Relaxed structures: P63/mmc MnTe(11-20) on P42/nmc HfO2(101)

1 cell of MnTe(11-20) on 2 of HfO2(101), with [0001] along [10-1]; the film is strained by +0.1% and −4.7% in the plane and +1.9% along its normal. The learned potential PET-MAD placed the film on the substrate, for up to three pairs of terminations. DFT then relaxed up to 6 Å on each side of the interface, with the rest of the substrate held and the rest of the film rigid, and the same atoms of each slab alone.

The interface (28 Hf, 22 Mn, 56 O and 22 Te atoms), relaxed in r2SCAN+rVV10:
128
Lattice="0 6.265 0 -7.1284 0 0 0 0 57.6" pbc="T T F"
O -5.362 5.683 7.244
O -1.798 5.683 7.244
O -3.564 2.238 7.448
O 0 2.238 7.448
Hf -5.352 1.302 8.079
Hf -1.788 1.302 8.079
Hf -7.116 4.524 8.175
Hf -3.552 4.524 8.175
O -5.343 3.644 8.759
O -1.779 3.644 8.759
O -3.57 0.114 9.004
O -0.006 0.114 9.004
O -5.35 1.509 10.146
O -1.786 1.509 10.146
O -7.126 4.261 10.409
O -3.562 4.261 10.409
Hf -7.127 0.277 11.049
Hf -3.563 0.277 11.049
Hf -5.347 3.38 11.004
Hf -1.783 3.38 11.004
O -5.346 5.679 11.632
O -1.782 5.679 11.632
O -3.564 2.149 11.899
O 0 2.149 11.899
O -5.346 3.565 13.089
O -1.782 3.565 13.089
O -3.564 0.022 13.373
O 0 0.022 13.373
Hf -3.564 2.3 13.964
Hf 0 2.3 13.964
Hf -5.346 5.433 13.964
Hf -1.782 5.433 13.964
O -5.346 1.446 14.554
O -1.782 1.446 14.554
O -3.564 4.168 14.838
O 0 4.168 14.838
O -5.346 5.593 16.02
O -1.782 5.593 16.02
O -3.564 2.05 16.304
O 0 2.05 16.304
Hf -5.346 1.196 16.895
Hf -1.782 1.196 16.895
Hf -3.564 4.328 16.895
Hf 0 4.328 16.895
O -5.346 3.474 17.485
O -1.782 3.474 17.485
O -3.564 6.196 17.77
O 0 6.196 17.77
O -5.346 1.356 18.951
O -1.782 1.356 18.951
O -3.564 4.077 19.235
O 0 4.077 19.235
Hf -3.564 0.091 19.826
Hf 0 0.091 19.826
Hf -5.346 3.223 19.826
Hf -1.782 3.223 19.826
O -5.346 5.502 20.417
O -1.782 5.502 20.417
O -3.564 1.959 20.701
O 0 1.959 20.701
O -5.391 3.381 21.868
O -1.788 3.388 21.925
O -3.56 6.084 22.085
O -0.001 6.127 22.223
Hf -3.49 2.236 22.735
Hf -1.812 5.28 22.748
Hf -7.042 2.068 22.83
Hf -5.34 5.255 22.773
O -1.843 1.211 23.409
O -5.147 1.29 23.387
O -3.736 4.116 23.582
O -7.06 3.912 23.7
O -1.823 5.183 24.795
O -7.012 1.433 24.879
O -5.468 5.509 24.948
O -3.334 2.314 25.19
Hf -1.707 1.023 25.65
Hf -5.082 1.281 25.664
Hf -0.101 4.264 25.735
Hf -3.809 4.41 25.654
O -5.463 3.29 26.161
O -3.51 0.082 26.284
O -1.14 2.795 26.696
O -0.631 5.87 26.863
Te -5.683 1.157 28.634
Te -3.253 4.238 28.655
Mn -0.936 2.675 28.763
Mn -0.877 5.808 28.853
Mn -4.48 5.82 30.642
Mn -4.456 2.685 30.657
Te -2.102 1.111 30.765
Te -6.832 4.227 30.764
Te -5.648 1.111 32.812
Te -3.29 4.248 32.816
Mn -0.907 2.677 32.865
Mn -0.902 5.808 32.861
Te -2.086 1.111 34.922
Mn -4.466 2.677 34.92
Te -6.849 4.244 34.919
Mn -4.468 5.811 34.921
Te -5.65 1.111 37.016
Mn -0.902 2.677 37.015
Te -3.285 4.244 37.014
Mn -0.904 5.811 37.016
Te -2.086 1.111 39.111
Mn -4.466 2.677 39.11
Te -6.849 4.244 39.108
Mn -4.468 5.811 39.11
Te -5.65 1.111 41.205
Mn -0.902 2.677 41.204
Te -3.285 4.244 41.203
Mn -0.904 5.811 41.205
Te -2.086 1.111 43.3
Mn -4.466 2.677 43.299
Te -6.849 4.244 43.297
Mn -4.468 5.811 43.299
Mn -0.902 2.679 45.368
Mn -0.903 5.812 45.366
Te -5.643 1.11 45.535
Te -3.29 4.242 45.533
Te -2.178 1.11 47.507
Te -6.754 4.245 47.507
Mn -4.466 2.68 47.951
Mn -4.468 5.814 47.96
Mn -0.905 2.678 49.403
Mn -0.901 5.812 49.407
Te -5.863 1.115 50.18
Te -3.069 4.246 50.18

The strained slab of P63/mmc MnTe(11-20) alone (22 Mn and 22 Te atoms), relaxed in r2SCAN+rVV10:
44
Lattice="0 6.265 0 -7.1284 0 0 0 0 35.84" pbc="T T F"
Te -6.29 1.212 6.889
Te -3.209 4.447 7.29
Mn -1.104 2.791 7.897
Mn -0.998 5.911 8.092
Mn -4.701 2.529 8.695
Te -2.345 1.266 9.818
Te -6.763 4.231 9.768
Mn -4.317 5.583 9.758
Te -5.68 1.097 11.82
Te -3.237 4.27 11.944
Mn -0.888 2.674 11.961
Mn -0.871 5.823 12.026
Te -6.849 4.247 14.049
Te -2.086 1.114 14.052
Mn -4.466 2.68 14.051
Mn -4.468 5.814 14.051
Te -5.65 1.114 16.147
Mn -0.902 2.68 16.145
Te -3.285 4.247 16.144
Mn -0.904 5.814 16.146
Te -2.086 1.114 18.241
Mn -4.466 2.68 18.24
Te -6.849 4.247 18.238
Mn -4.468 5.814 18.24
Te -5.65 1.114 20.336
Mn -0.902 2.68 20.334
Te -3.285 4.247 20.333
Mn -0.904 5.814 20.335
Te -2.086 1.114 22.43
Mn -4.466 2.68 22.429
Te -6.849 4.247 22.427
Mn -4.468 5.814 22.429
Mn -0.902 2.682 24.499
Mn -0.903 5.815 24.497
Te -5.643 1.113 24.665
Te -3.29 4.245 24.663
Te -2.178 1.113 26.637
Te -6.754 4.249 26.637
Mn -4.466 2.683 27.081
Mn -4.468 5.817 27.09
Mn -0.905 2.681 28.533
Mn -0.901 5.815 28.538
Te -5.863 1.118 29.31
Te -3.069 4.249 29.31
